Relaxed structures from a DFT study of these cases:
- H2 adsorbed on amorphous WO3 with 4.1 OH per nm² (a model of tungsten's native oxide), carrying the product of O-H* + Ru(EtCp)2 → O-Ru(EtCp)* + EtCpH
- the reaction Ru(EtCp)* + H2 → RuH(EtCp)* + H* (with that H on an atom that held the fragment) on amorphous WO3 with 4.1 OH per nm² (a model of tungsten's native oxide), carrying the product of O-H* + Ru(EtCp)2 → O-Ru(EtCp)* + EtCpH
- the reaction Ru(EtCp)* + H2 → RuH* + EtCpH on amorphous WO3 with 4.1 OH per nm² (a model of tungsten's native oxide), carrying the product of O-H* + Ru(EtCp)2 → O-Ru(EtCp)* + EtCpH

They can include metastable forms and reference structures, such as a clean host or a free molecule. Learned potentials proposed many of the starting structures, and made any amorphous part.

A slab (C7H14O75RuW24), relaxed in r2SCAN+rVV10 with the first 41 atoms held:
121
Lattice="13 0 0 -6.5 11.2583 0 0 0 30" pbc="T T F"
O 9.265 6.312 6
O 4.03 7.802 6.834
O 5.082 1.396 6.901
O 6.802 7.093 6.996
W 8.525 6.497 7.505
O 9.619 2.319 7.848
W 5.19 7.299 7.954
O -4.59 11.031 8.09
O 8.461 4.839 8.161
O -3.351 7.589 8.39
W 5.209 1.922 8.495
O -0.436 8.037 8.542
O 4.078 3.421 8.591
O 6.772 2.964 8.651
O 0 2.267 8.779
O 4.562 5.848 8.786
O 1.914 5.646 9.039
W 8.707 3.062 9.056
O 5.324 8.605 9.173
O 6.236 0.538 9.312
O -2.498 9.728 9.434
O 3.776 1.086 9.534
O 7.17 6.813 9.628
W -1.751 8.041 9.59
W 3.144 4.679 9.686
W -3.952 10.958 9.659
O -5.116 9.355 10.006
O -2.032 6.262 10.066
O 8.383 1.628 10.191
O 9.856 3.882 10.182
O 2.038 3.284 10.321
W 0.402 2.379 10.408
O 1.269 0.734 10.642
W 6.707 8.163 10.662
O -0.513 4.042 10.75
W 7.045 0.512 11.014
O 11.819 1.503 11.228
O 2.555 7.682 11.188
O 1.342 10.29 11.179
O 3.686 5.254 11.292
O -0.996 8.367 11.286
O 5.694 9.823 11.368
W -1.935 4.925 11.475
O 5.247 7.286 11.632
O 5.369 0.188 11.738
O -3.506 10.409 11.779
O 9.212 5.73 11.956
O 7.694 7.845 12.201
W 5.101 11.245 12.228
O -1.005 6.121 12.448
W 3.578 7.037 12.361
O 7.23 1.665 12.515
O 3.242 1.696 12.659
O 3.446 10.982 12.726
O 10.641 3.774 12.799
W 3.886 0.148 12.947
O 0.593 2.858 12.962
W -0.726 8.167 13.164
W 8.792 6.757 13.348
O -2.741 7.75 13.298
O 0.998 8.671 13.379
O 2.382 5.981 13.494
O 3.568 8.441 13.584
O 12.553 0.065 13.699
O -1.368 9.711 13.658
O 7.237 5.841 14.045
O 4.649 5.861 14.132
O 5.311 0.925 14.242
W 6.814 1.882 14.331
O 8.609 2.869 14.303
O 6.081 3.47 14.435
O 7.937 0.01 14.463
O 9.706 5.522 14.541
W 2.398 9.768 14.452
O -3.71 10.899 14.52
W 0.673 3.257 14.642
O 2.556 3.499 14.828
W 10.115 3.68 14.82
O -0.675 7.162 14.819
O -0.958 4.06 14.925
H -1.446 6.576 14.915
O 8.244 8.164 14.854
O 10.855 1.817 14.955
W 3.065 5.313 15.133
O 3.966 10.446 15.334
W 6.084 5.464 15.426
H 0.45 5.841 15.414
O 0.383 1.771 15.595
O 1.074 5.092 15.564
W -4.632 9.77 15.602
W 11.761 0.46 15.769
O 1.816 8.991 15.873
O 6.724 10.413 16.068
O 7.116 1.817 16.247
O 4.441 4.675 16.198
H 2.31 7.561 16.22
O 2.884 6.744 16.256
O 6.152 6.906 16.32
H 7.702 1.154 16.626
H 7.198 3.457 16.588
O 9.799 3.835 16.554
O 7.181 4.451 16.674
O -3.738 9.58 17.04
O 11.412 0.761 17.401
Ru 8.853 5.045 17.871
H -2.789 7.537 17.873
C -3.257 6.822 18.532
H 7.613 7.527 18.544
H 5.528 5.363 18.644
C 8.351 6.828 18.905
H -1.587 5.425 19.077
C -2.622 5.714 19.174
H 5.541 6.863 19.568
C 5.57 5.776 19.652
C 8.105 5.71 19.752
C 9.363 5.005 19.891
H 4.672 5.46 20.183
H 9.5 4.086 20.442
C 6.817 5.302 20.387
H 6.807 4.211 20.482
H 6.813 5.691 21.413

A slab (C7H16O75RuW24), relaxed in r2SCAN+rVV10 with the first 41 atoms held:
123
Lattice="13 0 0 -6.5 11.2583 0 0 0 30" pbc="T T F"
O 9.265 6.312 6
O 4.03 7.802 6.834
O 5.082 1.396 6.901
O 6.802 7.093 6.996
W 8.525 6.497 7.505
O 9.619 2.319 7.848
W 5.19 7.299 7.954
O -4.59 11.031 8.09
O 8.461 4.839 8.161
O -3.351 7.589 8.39
W 5.209 1.922 8.495
O -0.436 8.037 8.542
O 4.078 3.421 8.591
O 6.772 2.964 8.651
O 0 2.267 8.779
O 4.562 5.848 8.786
O 1.914 5.646 9.039
W 8.707 3.062 9.056
O 5.324 8.605 9.173
O 6.236 0.538 9.312
O -2.498 9.728 9.434
O 3.776 1.086 9.534
O 7.17 6.813 9.628
W -1.751 8.041 9.59
W 3.144 4.679 9.686
W -3.952 10.958 9.659
O -5.116 9.355 10.006
O -2.032 6.262 10.066
O 8.383 1.628 10.191
O 9.856 3.882 10.182
O 2.038 3.284 10.321
W 0.402 2.379 10.408
O 1.269 0.734 10.642
W 6.707 8.163 10.662
O -0.513 4.042 10.75
W 7.045 0.512 11.014
O 11.819 1.503 11.228
O 2.555 7.682 11.188
O 1.342 10.29 11.179
O 3.686 5.254 11.292
O -0.996 8.367 11.286
O 5.694 9.824 11.366
W -1.937 4.922 11.476
O 5.245 7.287 11.63
O 5.372 0.187 11.738
O -3.505 10.411 11.776
O 9.208 5.732 11.961
O 7.687 7.844 12.205
W 5.103 11.245 12.229
O -1.008 6.121 12.449
W 3.578 7.035 12.361
O 7.234 1.669 12.514
O 3.247 1.703 12.646
O 3.448 10.978 12.726
O 10.636 3.775 12.796
W 3.884 0.154 12.943
O 0.597 2.856 12.96
W -0.73 8.168 13.163
O -2.747 7.753 13.295
W 8.789 6.758 13.352
O 0.994 8.672 13.379
O 2.384 5.979 13.495
O 3.566 8.437 13.585
O 12.558 0.057 13.699
O -1.374 9.711 13.659
O 7.234 5.837 14.052
O 4.651 5.852 14.135
O 5.311 0.924 14.235
W 6.813 1.883 14.328
O 8.6 2.887 14.318
O 6.07 3.465 14.439
W 2.397 9.767 14.45
O 7.938 0.01 14.459
O -3.719 10.918 14.511
W 0.674 3.258 14.639
O 9.703 5.533 14.551
O 2.557 3.498 14.832
W 10.113 3.69 14.829
O -0.684 7.155 14.815
O 10.856 1.812 14.933
O -0.958 4.061 14.916
H -1.441 6.546 14.882
O 8.24 8.177 14.857
W 3.068 5.312 15.134
O 3.963 10.444 15.334
W 6.088 5.453 15.437
H 0.451 5.843 15.408
O 0.38 1.774 15.594
O 1.073 5.093 15.561
W -4.638 9.789 15.596
W 11.752 0.467 15.764
O 1.814 8.991 15.871
O 6.717 10.421 16.077
O 7.104 1.794 16.247
O 4.443 4.676 16.206
H 2.311 7.562 16.215
O 2.885 6.744 16.256
O 6.15 6.904 16.319
H 7.687 1.118 16.606
H 7.17 3.449 16.566
O 9.818 3.844 16.551
O 7.194 4.436 16.662
O -3.737 9.604 17.029
H -2.802 7.139 17.231
O 11.394 0.781 17.393
H 7.644 7.331 17.981
Ru 8.828 4.709 18.126
C -3.242 6.664 18.094
C 8.414 6.805 18.525
H 8.133 3.159 18.649
H 8.963 3.132 18.85
H 5.653 5.081 19.043
H -1.551 5.471 18.993
C -2.582 5.786 19.027
H 5.573 6.84 19.065
C 5.665 5.956 19.697
C 8.195 6.046 19.719
C 9.456 5.424 20.022
H 4.787 5.916 20.341
C 6.941 5.987 20.532
H 9.638 4.763 20.858
H 6.988 5.108 21.181
H 6.922 6.858 21.199

A slab (C7H16O75RuW24), relaxed in r2SCAN+rVV10 with the first 41 atoms held:
123
Lattice="13 0 0 -6.5 11.2583 0 0 0 30" pbc="T T F"
O 9.265 6.312 6
O 4.03 7.802 6.834
O 5.082 1.396 6.901
O 6.802 7.093 6.996
W 8.525 6.497 7.505
O 9.619 2.319 7.848
W 5.19 7.299 7.954
O -4.59 11.031 8.09
O 8.461 4.839 8.161
O -3.351 7.589 8.39
W 5.209 1.922 8.495
O -0.436 8.037 8.542
O 4.078 3.421 8.591
O 6.772 2.964 8.651
O 0 2.267 8.779
O 4.562 5.848 8.786
O 1.914 5.646 9.039
W 8.707 3.062 9.056
O 5.324 8.605 9.173
O 6.236 0.538 9.312
O -2.498 9.728 9.434
O 3.776 1.086 9.534
O 7.17 6.813 9.628
W -1.751 8.041 9.59
W 3.144 4.679 9.686
W -3.952 10.958 9.659
O -5.116 9.355 10.006
O -2.032 6.262 10.066
O 8.383 1.628 10.191
O 9.856 3.882 10.182
O 2.038 3.284 10.321
W 0.402 2.379 10.408
O 1.269 0.734 10.642
W 6.707 8.163 10.662
O -0.513 4.042 10.75
W 7.045 0.512 11.014
O 11.819 1.503 11.228
O 2.555 7.682 11.188
O 1.342 10.29 11.179
O 3.686 5.254 11.292
O -0.996 8.367 11.286
O 5.697 9.825 11.369
W -1.936 4.923 11.477
O 5.245 7.287 11.63
O 5.37 0.188 11.736
O -3.507 10.411 11.778
O 9.21 5.732 11.959
O 7.688 7.842 12.203
W 5.104 11.245 12.231
O -1.006 6.122 12.448
W 3.578 7.034 12.361
O 7.23 1.668 12.514
O 3.243 1.702 12.651
O 3.449 10.977 12.726
O 10.642 3.777 12.8
W 3.884 0.153 12.944
O 0.589 2.864 12.97
W -0.729 8.168 13.163
O -2.746 7.754 13.295
W 8.79 6.758 13.35
O 0.996 8.669 13.378
O 2.382 5.979 13.493
O 3.567 8.436 13.586
O 12.555 0.063 13.702
O -1.372 9.712 13.658
O 4.649 5.838 14.124
O 7.241 5.827 14.05
O 5.31 0.926 14.235
W 6.813 1.883 14.331
O 8.6 2.89 14.304
W 2.398 9.766 14.45
O 7.938 0.009 14.454
O 6.074 3.466 14.452
O -3.715 10.914 14.515
W 0.668 3.262 14.649
O 9.707 5.538 14.55
O 2.552 3.498 14.844
W 10.105 3.693 14.829
O -0.682 7.159 14.817
O 8.234 8.179 14.847
O 10.849 1.813 14.947
O -0.966 4.06 14.937
H -1.453 6.571 14.903
W 3.067 5.313 15.133
O 3.964 10.442 15.334
W 6.088 5.462 15.434
H 0.447 5.853 15.389
O 0.376 1.776 15.602
O 1.068 5.104 15.554
W -4.638 9.784 15.596
W 11.75 0.466 15.768
O 1.811 8.993 15.872
O 6.72 10.421 16.076
O 7.112 1.786 16.244
O 4.442 4.685 16.208
H 2.308 7.563 16.209
O 2.886 6.749 16.25
O 6.13 6.936 16.273
O 9.785 3.841 16.546
H 7.654 1.073 16.597
H 7.151 3.487 16.596
O 7.176 4.47 16.7
O -3.738 9.586 17.03
O 11.398 0.768 17.401
H -3.228 7.312 17.523
H 7.195 7.794 18.066
Ru 8.85 4.606 18.194
C -3.366 6.607 18.328
H -1.459 5.425 18.361
H 8.506 2.868 18.456
C -2.415 5.652 18.812
H 5.79 5.832 18.847
H 7.938 3.301 18.916
C 7.264 7.401 19.079
C 8.47 6.531 19.178
H 5.118 7.398 19.297
C 5.956 6.72 19.46
H 7.44 8.268 19.728
C 10.021 4.967 19.928
C 8.711 5.521 20.15
H 10.499 4.19 20.504
H 5.944 6.418 20.509
H 8.02 5.219 20.922

A slab (C7H14O75RuW24), relaxed in r2SCAN+rVV10 with the first 41 atoms held:
121
Lattice="13 0 0 -6.5 11.2583 0 0 0 30" pbc="T T F"
O 9.265 6.312 6
O 4.03 7.802 6.834
O 5.082 1.396 6.901
O 6.802 7.093 6.996
W 8.525 6.497 7.505
O 9.619 2.319 7.848
W 5.19 7.299 7.954
O -4.59 11.031 8.09
O 8.461 4.839 8.161
O -3.351 7.589 8.39
W 5.209 1.922 8.495
O -0.436 8.037 8.542
O 4.078 3.421 8.591
O 6.772 2.964 8.651
O 0 2.267 8.779
O 4.562 5.848 8.786
O 1.914 5.646 9.039
W 8.707 3.062 9.056
O 5.324 8.605 9.173
O 6.236 0.538 9.312
O -2.498 9.728 9.434
O 3.776 1.086 9.534
O 7.17 6.813 9.628
W -1.751 8.041 9.59
W 3.144 4.679 9.686
W -3.952 10.958 9.659
O -5.116 9.355 10.006
O -2.032 6.262 10.066
O 8.383 1.628 10.191
O 9.856 3.882 10.182
O 2.038 3.284 10.321
W 0.402 2.379 10.408
O 1.269 0.734 10.642
W 6.707 8.163 10.662
O -0.513 4.042 10.75
W 7.045 0.512 11.014
O 11.819 1.503 11.228
O 2.555 7.682 11.188
O 1.342 10.29 11.179
O 3.686 5.254 11.292
O -0.996 8.367 11.286
O 5.695 9.823 11.37
W -1.936 4.925 11.476
O 5.247 7.287 11.632
O 5.37 0.192 11.739
O -3.505 10.409 11.78
O 9.212 5.733 11.955
O 7.696 7.846 12.198
W 5.102 11.245 12.23
O -1.005 6.121 12.448
W 3.579 7.036 12.361
O 7.237 1.663 12.517
O 3.242 1.696 12.663
O 3.447 10.982 12.728
O 10.638 3.776 12.801
W 3.886 0.147 12.949
O 0.595 2.856 12.96
W -0.725 8.166 13.164
W 8.791 6.758 13.347
O -2.74 7.749 13.303
O 0.999 8.671 13.38
O 2.381 5.981 13.493
O 3.569 8.44 13.584
O 12.554 0.064 13.7
O -1.367 9.711 13.656
O 7.232 5.846 14.041
O 4.648 5.86 14.129
O 5.314 0.922 14.243
W 6.816 1.879 14.33
O 8.613 2.867 14.316
O 6.081 3.466 14.428
O 7.939 0.008 14.467
O 9.7 5.523 14.542
W 2.402 9.767 14.454
O -3.703 10.898 14.524
W 0.675 3.256 14.639
O 2.558 3.497 14.826
W 10.118 3.683 14.823
O -0.67 7.162 14.82
O 8.233 8.167 14.845
O -0.956 4.061 14.92
H -1.447 6.586 14.924
O 10.857 1.818 14.963
W 3.065 5.312 15.131
O 3.971 10.444 15.335
W 6.083 5.459 15.424
H 0.45 5.841 15.408
O 0.385 1.772 15.595
O 1.074 5.092 15.559
W -4.627 9.767 15.603
W 11.765 0.46 15.772
O 1.821 8.987 15.874
O 6.733 10.417 16.075
O 7.114 1.817 16.25
O 4.443 4.671 16.195
H 2.313 7.56 16.219
O 2.886 6.74 16.256
O 6.15 6.895 16.329
H 7.708 1.162 16.629
H 7.221 3.448 16.564
O 9.815 3.85 16.56
O 7.198 4.443 16.645
O -3.73 9.557 17.037
O 11.417 0.759 17.405
Ru 8.843 5.073 17.852
H -2.517 7.39 18.1
H 7.817 7.686 18.331
C -3.17 6.742 18.666
C 8.405 6.911 18.799
H 6.209 3.649 19.077
H 5.839 6.146 19.166
C -2.794 5.571 19.388
H -1.801 5.157 19.465
C 7.883 5.844 19.584
C 9.003 4.993 19.923
C 6.443 5.633 19.921
C 6.027 4.17 20.018
H 4.964 4.091 20.243
H 8.946 4.066 20.474
H 6.57 3.648 20.807
H 6.236 6.138 20.873

A slab (C7H16O75RuW24), relaxed in r2SCAN+rVV10 with the first 41 atoms held:
123
Lattice="13 0 0 -6.5 11.2583 0 0 0 30" pbc="T T F"
O 9.265 6.312 6
O 4.03 7.802 6.834
O 5.082 1.396 6.901
O 6.802 7.093 6.996
W 8.525 6.497 7.505
O 9.619 2.319 7.848
W 5.19 7.299 7.954
O -4.59 11.031 8.09
O 8.461 4.839 8.161
O -3.351 7.589 8.39
W 5.209 1.922 8.495
O -0.436 8.037 8.542
O 4.078 3.421 8.591
O 6.772 2.964 8.651
O 0 2.267 8.779
O 4.562 5.848 8.786
O 1.914 5.646 9.039
W 8.707 3.062 9.056
O 5.324 8.605 9.173
O 6.236 0.538 9.312
O -2.498 9.728 9.434
O 3.776 1.086 9.534
O 7.17 6.813 9.628
W -1.751 8.041 9.59
W 3.144 4.679 9.686
W -3.952 10.958 9.659
O -5.116 9.355 10.006
O -2.032 6.262 10.066
O 8.383 1.628 10.191
O 9.856 3.882 10.182
O 2.038 3.284 10.321
W 0.402 2.379 10.408
O 1.269 0.734 10.642
W 6.707 8.163 10.662
O -0.513 4.042 10.75
W 7.045 0.512 11.014
O 11.819 1.503 11.228
O 2.555 7.682 11.188
O 1.342 10.29 11.179
O 3.686 5.254 11.292
O -0.996 8.367 11.286
O 5.689 9.83 11.33
W -1.932 4.913 11.487
O 5.262 7.293 11.642
O 5.373 0.171 11.734
O -3.51 10.417 11.774
O 9.22 5.721 12.041
O 7.722 7.885 12.21
W 5.12 11.237 12.229
W 3.578 7.034 12.362
O 7.215 1.672 12.505
O -1.005 6.122 12.452
O 3.271 1.727 12.603
O 3.467 10.953 12.721
O 10.657 3.768 12.798
W 3.884 0.174 12.928
O 0.596 2.874 12.951
W -0.731 8.164 13.161
W 8.753 6.799 13.364
O -2.726 7.71 13.365
O 0.989 8.677 13.365
O 2.373 5.981 13.488
O 3.56 8.427 13.584
O -1.395 9.699 13.655
O 6.114 11.234 13.678
O 7.184 5.896 14.004
O 4.635 5.854 14.116
O 5.303 0.918 14.241
O 8.571 2.921 14.249
W 6.794 1.902 14.318
O 7.941 0.016 14.44
O 6.036 3.475 14.397
W 2.387 9.769 14.444
O -3.759 10.976 14.475
W 0.657 3.273 14.631
O 10.896 1.75 14.723
O 9.606 5.524 14.706
O 2.547 3.501 14.841
W 10.094 3.63 14.845
O -0.631 7.151 14.826
O -0.983 4.063 14.918
H -1.399 6.562 14.921
O 8.24 8.22 14.87
W 3.064 5.312 15.125
H 0.456 5.874 15.348
O 3.956 10.425 15.327
W 6.084 5.476 15.422
O 1.061 5.112 15.539
O 0.379 1.779 15.569
W -4.661 9.853 15.576
W 11.737 0.471 15.703
O 1.793 8.988 15.859
O 6.696 10.442 16.099
O 7.145 1.841 16.221
O 4.461 4.687 16.194
O 2.881 6.743 16.247
H 2.306 7.561 16.208
O 6.134 6.916 16.322
H 7.307 3.487 16.527
O 7.308 4.483 16.536
H 7.859 1.292 16.566
O 9.881 3.232 16.593
Ru 9.412 5.213 16.834
H -2.304 7.794 16.87
O -3.73 9.729 16.996
O 11.341 0.871 17.3
C -2.637 7.008 17.53
H -0.84 5.659 17.635
C -1.864 5.865 17.911
H 8.259 7.612 18.02
C -3.93 6.908 18.118
C -2.692 5.073 18.775
C 9.031 5.69 18.901
H 7.926 3.143 18.973
H 6.946 5.487 19.123
H 10.57 4.098 19.156
C 7.85 5.195 19.665
C 7.857 3.692 19.914
H 6.943 3.385 20.42
H 8.7 3.393 20.539
H 7.817 5.734 20.62
H -2.312 8.054 20.622
H -1.937 7.514 20.966

A slab (C7H16O75RuW24), relaxed in r2SCAN+rVV10 with the first 41 atoms held:
123
Lattice="13 0 0 -6.5 11.2583 0 0 0 30" pbc="T T F"
O 9.265 6.312 6
O 4.03 7.802 6.834
O 5.082 1.396 6.901
O 6.802 7.093 6.996
W 8.525 6.497 7.505
O 9.619 2.319 7.848
W 5.19 7.299 7.954
O -4.59 11.031 8.09
O 8.461 4.839 8.161
O -3.351 7.589 8.39
W 5.209 1.922 8.495
O -0.436 8.037 8.542
O 4.078 3.421 8.591
O 6.772 2.964 8.651
O 0 2.267 8.779
O 4.562 5.848 8.786
O 1.914 5.646 9.039
W 8.707 3.062 9.056
O 5.324 8.605 9.173
O 6.236 0.538 9.312
O -2.498 9.728 9.434
O 3.776 1.086 9.534
O 7.17 6.813 9.628
W -1.751 8.041 9.59
W 3.144 4.679 9.686
W -3.952 10.958 9.659
O -5.116 9.355 10.006
O -2.032 6.262 10.066
O 8.383 1.628 10.191
O 9.856 3.882 10.182
O 2.038 3.284 10.321
W 0.402 2.379 10.408
O 1.269 0.734 10.642
W 6.707 8.163 10.662
O -0.513 4.042 10.75
W 7.045 0.512 11.014
O 11.819 1.503 11.228
O 2.555 7.682 11.188
O 1.342 10.29 11.179
O 3.686 5.254 11.292
O -0.996 8.367 11.286
O 5.69 9.83 11.331
W -1.932 4.913 11.488
O 5.263 7.293 11.642
O 5.373 0.172 11.734
O -3.51 10.416 11.775
O 9.224 5.724 12.039
O 7.725 7.886 12.208
W 5.12 11.237 12.229
W 3.578 7.034 12.362
O 7.216 1.669 12.506
O -1.002 6.123 12.451
O 3.269 1.725 12.61
O 3.467 10.953 12.721
O 10.658 3.77 12.801
W 3.884 0.172 12.93
O 0.592 2.878 12.955
W -0.729 8.163 13.16
W 8.754 6.799 13.364
O -2.723 7.706 13.371
O 0.99 8.677 13.364
O 2.368 5.982 13.487
O 3.561 8.427 13.585
O -1.393 9.698 13.654
O 6.113 11.237 13.678
O 7.182 5.888 13.986
O 4.63 5.847 14.104
O 5.305 0.915 14.243
O 8.57 2.922 14.247
W 6.795 1.9 14.32
O 7.942 0.015 14.442
O 6.034 3.473 14.395
W 2.388 9.768 14.445
O -3.756 10.968 14.48
W 0.653 3.275 14.635
O 10.893 1.752 14.727
O 9.598 5.524 14.71
O 2.544 3.501 14.845
W 10.09 3.633 14.849
O -0.627 7.149 14.826
O -0.987 4.064 14.925
H -1.396 6.563 14.922
O 8.234 8.216 14.866
W 3.062 5.313 15.122
H 0.456 5.88 15.34
O 3.957 10.425 15.328
W 6.083 5.475 15.406
O 1.058 5.116 15.537
O 0.378 1.78 15.572
W -4.663 9.846 15.578
W 11.736 0.472 15.703
O 1.794 8.987 15.86
O 6.696 10.442 16.098
O 7.148 1.845 16.221
O 4.463 4.69 16.189
O 2.883 6.743 16.244
H 2.307 7.561 16.206
O 6.132 6.924 16.292
H 7.306 3.498 16.533
O 7.309 4.494 16.532
H 7.869 1.309 16.569
O 9.869 3.23 16.594
Ru 9.408 5.214 16.851
H -2.301 7.787 16.858
O -3.736 9.714 17
O 11.341 0.869 17.302
C -2.611 6.998 17.526
H -0.817 5.64 17.556
C -1.828 5.85 17.871
H 8.316 7.619 18.097
C -3.882 6.903 18.164
H 6.313 5.838 18.63
C -2.63 5.058 18.755
C 9.103 5.682 18.942
H 10.637 4.08 19.131
H 7.88 4.109 19.659
C 6.678 5.909 19.653
C 8.005 5.183 19.825
H 6.771 6.967 19.903
H 5.924 5.479 20.312
H -2.469 7.909 20.821
H 8.35 5.288 20.86
H -2.176 7.369 21.236

A slab (C7H14O75RuW24), relaxed in r2SCAN+rVV10 with the first 41 atoms held:
121
Lattice="13 0 0 -6.5 11.2583 0 0 0 30" pbc="T T F"
O 9.265 6.312 6
O 4.03 7.802 6.834
O 5.082 1.396 6.901
O 6.802 7.093 6.996
W 8.525 6.497 7.505
O 9.619 2.319 7.848
W 5.19 7.299 7.954
O -4.59 11.031 8.09
O 8.461 4.839 8.161
O -3.351 7.589 8.39
W 5.209 1.922 8.495
O -0.436 8.037 8.542
O 4.078 3.421 8.591
O 6.772 2.964 8.651
O 0 2.267 8.779
O 4.562 5.848 8.786
O 1.914 5.646 9.039
W 8.707 3.062 9.056
O 5.324 8.605 9.173
O 6.236 0.538 9.312
O -2.498 9.728 9.434
O 3.776 1.086 9.534
O 7.17 6.813 9.628
W -1.751 8.041 9.59
W 3.144 4.679 9.686
W -3.952 10.958 9.659
O -5.116 9.355 10.006
O -2.032 6.262 10.066
O 8.383 1.628 10.191
O 9.856 3.882 10.182
O 2.038 3.284 10.321
W 0.402 2.379 10.408
O 1.269 0.734 10.642
W 6.707 8.163 10.662
O -0.513 4.042 10.75
W 7.045 0.512 11.014
O 11.819 1.503 11.228
O 2.555 7.682 11.188
O 1.342 10.29 11.179
O 3.686 5.254 11.292
O -0.996 8.367 11.286
O 5.695 9.823 11.369
W -1.936 4.924 11.476
O 5.247 7.287 11.631
O 5.37 0.188 11.738
O -3.506 10.409 11.778
O 9.212 5.73 11.958
O 7.695 7.844 12.201
W 5.101 11.245 12.229
O -1.006 6.121 12.449
W 3.579 7.037 12.361
O 7.229 1.666 12.514
O 3.243 1.698 12.657
O 3.446 10.982 12.726
O 10.642 3.774 12.799
W 3.885 0.149 12.946
O 0.592 2.86 12.964
W -0.726 8.167 13.164
W 8.79 6.758 13.348
O -2.741 7.748 13.301
O 0.997 8.671 13.379
O 2.383 5.981 13.493
O 3.567 8.44 13.583
O 12.553 0.065 13.699
O -1.37 9.711 13.657
O 7.237 5.842 14.049
O 4.65 5.862 14.135
O 5.311 0.926 14.241
W 6.814 1.884 14.33
O 8.609 2.87 14.301
O 6.08 3.47 14.436
O 7.936 0.009 14.461
O 9.705 5.522 14.543
W 2.398 9.769 14.452
O -3.713 10.903 14.517
W 0.671 3.258 14.643
O 2.555 3.499 14.831
W 10.113 3.681 14.821
O -0.673 7.162 14.819
O -0.96 4.06 14.928
H -1.446 6.578 14.918
O 8.242 8.167 14.853
O 10.853 1.817 14.955
W 3.064 5.314 15.134
O 3.966 10.446 15.334
W 6.084 5.464 15.431
H 0.449 5.845 15.409
O 0.381 1.772 15.596
O 1.072 5.095 15.56
W -4.633 9.774 15.601
W 11.759 0.462 15.769
O 1.815 8.991 15.872
O 6.722 10.414 16.071
O 7.118 1.815 16.246
O 4.44 4.675 16.2
H 2.309 7.563 16.218
O 2.883 6.745 16.256
O 6.151 6.906 16.325
H 7.706 1.153 16.624
H 7.197 3.454 16.589
O 9.795 3.832 16.554
O 7.179 4.448 16.678
O -3.736 9.585 17.037
O 11.41 0.762 17.402
H -2.768 7.517 17.822
Ru 8.852 5.038 17.878
C -3.24 6.819 18.498
H 7.636 7.544 18.501
H 5.541 5.242 18.668
C 8.369 6.845 18.874
H -1.58 5.42 19.067
C -2.613 5.72 19.161
H 5.546 6.834 19.421
C 5.58 5.763 19.624
C 8.117 5.749 19.749
C 9.368 5.037 19.898
H 4.684 5.502 20.187
C 6.829 5.376 20.406
H 9.499 4.128 20.468
H 6.836 4.298 20.596
H 6.811 5.853 21.394

A slab (C7H14O75RuW24), relaxed in r2SCAN+rVV10 with the first 41 atoms held:
121
Lattice="13 0 0 -6.5 11.2583 0 0 0 30" pbc="T T F"
O 9.265 6.312 6
O 4.03 7.802 6.834
O 5.082 1.396 6.901
O 6.802 7.093 6.996
W 8.525 6.497 7.505
O 9.619 2.319 7.848
W 5.19 7.299 7.954
O -4.59 11.031 8.09
O 8.461 4.839 8.161
O -3.351 7.589 8.39
W 5.209 1.922 8.495
O -0.436 8.037 8.542
O 4.078 3.421 8.591
O 6.772 2.964 8.651
O 0 2.267 8.779
O 4.562 5.848 8.786
O 1.914 5.646 9.039
W 8.707 3.062 9.056
O 5.324 8.605 9.173
O 6.236 0.538 9.312
O -2.498 9.728 9.434
O 3.776 1.086 9.534
O 7.17 6.813 9.628
W -1.751 8.041 9.59
W 3.144 4.679 9.686
W -3.952 10.958 9.659
O -5.116 9.355 10.006
O -2.032 6.262 10.066
O 8.383 1.628 10.191
O 9.856 3.882 10.182
O 2.038 3.284 10.321
W 0.402 2.379 10.408
O 1.269 0.734 10.642
W 6.707 8.163 10.662
O -0.513 4.042 10.75
W 7.045 0.512 11.014
O 11.819 1.503 11.228
O 2.555 7.682 11.188
O 1.342 10.29 11.179
O 3.686 5.254 11.292
O -0.996 8.367 11.286
O 5.689 9.831 11.33
W -1.932 4.913 11.487
O 5.263 7.293 11.642
O 5.373 0.171 11.734
O -3.509 10.417 11.774
O 9.221 5.722 12.041
O 7.723 7.885 12.21
W 5.12 11.237 12.229
W 3.578 7.034 12.362
O 7.215 1.671 12.506
O -1.004 6.123 12.452
O 3.272 1.728 12.603
O 3.467 10.953 12.722
O 10.657 3.768 12.798
W 3.884 0.174 12.928
O 0.597 2.874 12.95
W -0.73 8.164 13.161
W 8.753 6.799 13.365
O -2.726 7.709 13.368
O 0.989 8.677 13.365
O 2.373 5.981 13.488
O 3.56 8.428 13.584
O -1.396 9.699 13.655
O 6.114 11.234 13.678
O 7.184 5.896 14.003
O 4.635 5.854 14.115
O 5.303 0.918 14.242
W 6.795 1.901 14.319
O 8.572 2.921 14.251
O 7.941 0.016 14.441
O 6.036 3.474 14.398
W 2.388 9.769 14.444
O -3.759 10.976 14.475
W 0.658 3.273 14.631
O 10.897 1.751 14.722
O 9.607 5.524 14.707
O 2.548 3.501 14.841
W 10.095 3.631 14.844
O -0.629 7.151 14.827
O -0.982 4.063 14.916
H -1.4 6.566 14.925
O 8.237 8.22 14.868
W 3.065 5.312 15.124
H 0.457 5.875 15.346
O 3.956 10.426 15.327
W 6.085 5.476 15.421
O 1.061 5.113 15.538
O 0.38 1.779 15.569
W -4.662 9.853 15.576
W 11.737 0.472 15.703
O 1.795 8.987 15.859
O 6.696 10.443 16.1
O 7.146 1.841 16.222
O 4.462 4.686 16.194
O 2.882 6.742 16.247
H 2.308 7.561 16.207
O 6.135 6.915 16.321
H 7.31 3.488 16.526
O 7.311 4.485 16.534
H 7.856 1.289 16.567
O 9.885 3.234 16.593
Ru 9.415 5.215 16.839
H -2.301 7.796 16.879
O -3.73 9.726 16.995
O 11.34 0.872 17.3
C -2.634 7.008 17.538
H -0.838 5.657 17.64
C -1.861 5.863 17.917
H 8.264 7.613 18.029
C -3.927 6.908 18.126
C -2.691 5.07 18.777
C 9.032 5.687 18.904
H 7.929 3.141 18.961
H 6.947 5.484 19.12
H 10.57 4.093 19.155
C 7.849 5.188 19.663
C 7.855 3.685 19.904
H 6.938 3.374 20.404
H 8.694 3.382 20.532
H 7.814 5.722 20.621
